Relaxed surfaces of AsAgCu2S4 (Pmn21)

Miller indices refer to the conventional cell with roughly a = 7.7 Å, b = 6.5 Å, c = 6.2 Å. A slab's termination, or an adsorbate's site, needn't be the most stable one. Unless it was free, the lattice is the bulk crystal's, which may come from another functional.

A (010) slab (4 Ag, 4 As, 8 Cu and 16 S atoms), relaxed in r2SCAN:
32
Lattice="6.2663 0 0 0 7.7255 0 0 0 25.2471" pbc="T T F"
S 4.036 2.08 7.192
S 4.036 5.645 7.192
S 1.006 3.863 7.771
Cu 6.119 2.007 7.928
Cu 6.119 5.719 7.928
As 3.241 3.863 8.184
Ag 3.227 0 8.408
S 0.695 0 8.482
Ag 0.057 3.863 10.202
S 3.772 3.863 10.386
As 0.067 0 10.628
S 4.113 0 10.814
Cu 3.173 1.955 11.499
Cu 3.173 5.771 11.499
S 0.887 1.817 11.605
S 0.887 5.909 11.605
S 4.021 2.046 13.642
S 4.021 5.68 13.642
Cu 0.04 1.908 13.748
Cu 0.04 5.817 13.748
S 0.979 3.863 14.434
As 3.2 3.863 14.619
S 0.639 0 14.861
Ag 3.19 0 15.045
Ag 0.094 3.863 16.839
S 3.828 3.863 16.765
As 0.108 0 17.063
Cu 2.986 1.856 17.32
Cu 2.986 5.87 17.32
S 4.139 0 17.476
S 0.903 1.783 18.055
S 0.903 5.943 18.055

A (110) slab (6 Ag, 6 As, 12 Cu and 24 S atoms), relaxed in r2SCAN:
48
Lattice="6.2663 0 0 0 10.0552 0 0 0 28.3027" pbc="T T F"
S 0.531 9.524 7.178
S 4.132 6.94 7.652
Ag 2.854 9.033 7.705
Cu 6.198 7.612 8.176
S 0.863 2.806 8.457
As 0.068 0.797 8.867
S 4.08 0.843 8.898
Cu 2.962 2.723 9.102
S 1.045 6.112 9.305
As 3.268 6.327 9.572
S 4.138 4.33 10.011
Cu 0.155 4.18 10.13
Cu 3.159 9.948 10.749
S 0.885 0.026 10.806
Ag 0.057 7.65 11.099
S 3.795 7.763 11.214
S 0.663 3.44 12.208
Ag 3.171 3.439 12.209
S 4.037 1.066 12.53
Cu 0.04 1.25 12.533
Cu 3.19 6.983 13.284
S 0.903 6.915 13.422
As 0.078 4.885 13.817
S 4.122 5.023 13.961
S 0.989 0.248 14.341
As 3.211 0.386 14.485
S 4.036 8.412 14.881
Cu 0.057 8.343 15.019
Cu 3.174 4.022 15.769
S 0.904 4.206 15.773
Ag 0.037 1.833 16.094
S 3.796 1.831 16.094
S 0.662 7.563 17.089
Ag 3.19 7.676 17.204
S 4.018 5.245 17.497
Cu 0.026 5.378 17.554
Cu 3.288 1.091 18.172
S 1.005 0.941 18.292
As 0.135 9 18.73
S 4.178 9.214 18.998
Cu 6.096 2.549 19.201
S 0.947 4.429 19.404
As 3.201 4.474 19.436
S 3.996 2.466 19.845
Cu 3.065 7.715 20.127
Ag 5.987 6.294 20.598
S 0.999 8.387 20.651
S 3.665 5.802 21.125

A (230) slab (12 Ag, 12 As, 24 Cu and 48 S atoms), relaxed in r2SCAN:
96
Lattice="6.2663 0 0 0 26.5112 0 0 0 25.7209" pbc="T T F"
S 4.102 3.69 7.14
As 0.05 23.507 7.226
S 0.564 6.298 7.274
S 0.8 25.633 7.277
S 4.044 23.662 7.443
Ag 2.909 5.758 7.741
Cu 6.167 4.226 7.83
Cu 2.919 25.508 7.894
S 1.01 2.486 8.584
S 3.655 20.309 8.829
S 4.121 0.57 8.851
As 3.243 2.646 8.868
Cu 0.123 0.407 8.994
S 0.907 9.377 9.137
Cu 3.086 22.433 9.073
As 0.099 7.323 9.158
S 4.106 7.42 9.198
S 4.133 13.772 9.196
S 0.823 22.715 9.225
S 0.649 16.312 9.328
Ag 5.875 20.566 9.649
Cu 3.006 9.234 9.803
Ag 3.023 15.897 9.849
Cu 6.209 14.251 9.866
Ag 0.051 3.721 10.642
S 1.064 12.539 10.644
S 3.782 3.783 10.754
Cu 3.194 6.037 10.785
S 0.903 6.17 10.898
As 3.289 12.733 10.931
Cu 3.384 19.674 10.904
Ag 3.15 25.918 10.903
Cu 0.203 10.447 11.026
S 4.172 10.675 10.979
S 4.005 23.518 11.014
S 0.641 25.908 10.976
Cu 0.004 23.716 11.07
As 0.127 17.31 11.206
S 1.029 19.344 11.272
S 4.166 17.497 11.363
Cu 3.208 2.661 12.682
S 4.052 6.923 12.732
Ag 0.114 13.762 12.716
As 0.074 0.513 12.838
S 0.903 2.591 12.784
Cu 0.07 7.063 12.84
S 3.842 13.85 12.816
S 0.972 22.541 12.781
S 4.105 0.593 12.94
S 0.708 9.284 12.904
Cu 3.204 16.072 12.881
S 4.036 20.544 12.937
As 3.207 22.621 12.883
Ag 3.247 9.372 13.005
S 0.919 16.211 12.989
Cu 0.075 20.474 13.039
S 4.163 3.791 14.449
S 1.032 5.637 14.358
As 3.26 5.825 14.515
S 1.039 12.46 14.742
Cu 3.337 12.687 14.695
S 3.774 23.737 14.745
Cu 3.138 25.93 14.651
S 0.872 26.127 14.707
Cu 0.251 3.46 14.817
As 0.156 10.401 14.79
S 4.036 16.965 14.823
Ag 0.016 23.728 14.818
Cu 0.06 17.097 14.936
S 0.649 19.351 14.966
S 4.197 10.596 15.077
Ag 3.184 19.413 15.079
Ag 6.156 7.238 15.871
Cu 3.075 8.883 15.855
Cu 6.139 13.901 15.918
Ag 2.742 2.568 16.072
S 3.782 6.823 16.393
S 3.956 0.419 16.496
S 1 9.362 16.525
S 0.972 15.714 16.523
Cu 6.219 0.701 16.648
S 4.04 13.757 16.584
As 3.232 15.811 16.563
Cu 3.256 22.728 16.726
S 0.522 2.825 16.892
As 0.11 20.488 16.853
S 0.988 22.565 16.87
S 4.143 20.648 17.137
Cu 6.052 24.137 17.827
Cu 3.034 18.909 17.891
Ag 6.042 17.376 17.98
S 0.911 25.983 18.278
S 3.697 16.836 18.447
S 3.933 24.013 18.444
As 3.183 26.139 18.495
S 0.969 19.445 18.581

A (120) slab (8 Ag, 8 As, 16 Cu and 32 S atoms), relaxed in r2SCAN:
64
Lattice="6.2663 0 0 0 16.7379 0 0 0 25.6228" pbc="T T F"
As 0.054 14.379 7.077
S 4.051 14.518 7.322
S 0.814 16.478 7.4
S 4.099 4.341 7.839
Cu 2.935 16.299 8.003
S 0.638 6.839 8.246
S 3.664 10.993 8.271
Cu 6.18 4.736 8.558
Ag 3.015 6.379 8.751
Cu 3.09 13.071 8.764
S 0.827 13.318 8.951
S 4.139 1.01 9.14
S 1.026 2.928 9.125
Ag 5.891 11.116 9.109
Cu 0.145 0.807 9.263
As 3.258 3.071 9.415
As 0.127 7.635 10.219
Cu 3.395 10.041 10.22
S 4.166 7.814 10.421
S 1.041 9.653 10.525
S 4.014 13.892 10.823
Cu 0.016 14.079 10.913
Ag 3.166 16.296 11.012
S 0.65 16.271 11.09
Ag 0.072 3.918 11.313
S 3.801 3.96 11.434
Cu 3.211 6.182 11.738
S 0.919 6.324 11.85
S 4.052 10.676 12.343
Cu 0.094 10.575 12.416
S 0.982 12.666 12.441
As 3.219 12.746 12.551
As 0.086 0.427 13.072
S 4.115 0.506 13.182
Cu 3.227 2.597 13.206
S 0.919 2.496 13.28
S 4.052 6.848 13.773
Cu 0.078 6.991 13.885
S 0.668 9.212 14.189
Ag 3.205 9.254 14.31
S 3.783 13.639 14.533
Ag 0.033 13.614 14.61
Cu 3.149 15.831 14.71
S 0.881 16.018 14.8
S 4.174 3.519 15.098
S 1.032 5.358 15.202
Cu 0.262 3.131 15.403
As 3.261 5.538 15.404
As 0.124 10.101 16.208
Cu 3.278 12.365 16.36
Ag 2.758 2.057 16.513
S 4.159 10.244 16.498
S 1.006 12.162 16.483
S 3.96 16.592 16.672
Cu 6.223 0.102 16.859
Ag 6.149 6.793 16.872
Cu 3.047 8.437 17.065
S 0.531 2.18 17.352
S 3.772 6.334 17.377
Cu 6.068 13.611 17.62
S 0.966 8.831 17.784
S 3.947 13.432 18.222
S 0.918 15.392 18.301
As 3.187 15.531 18.546
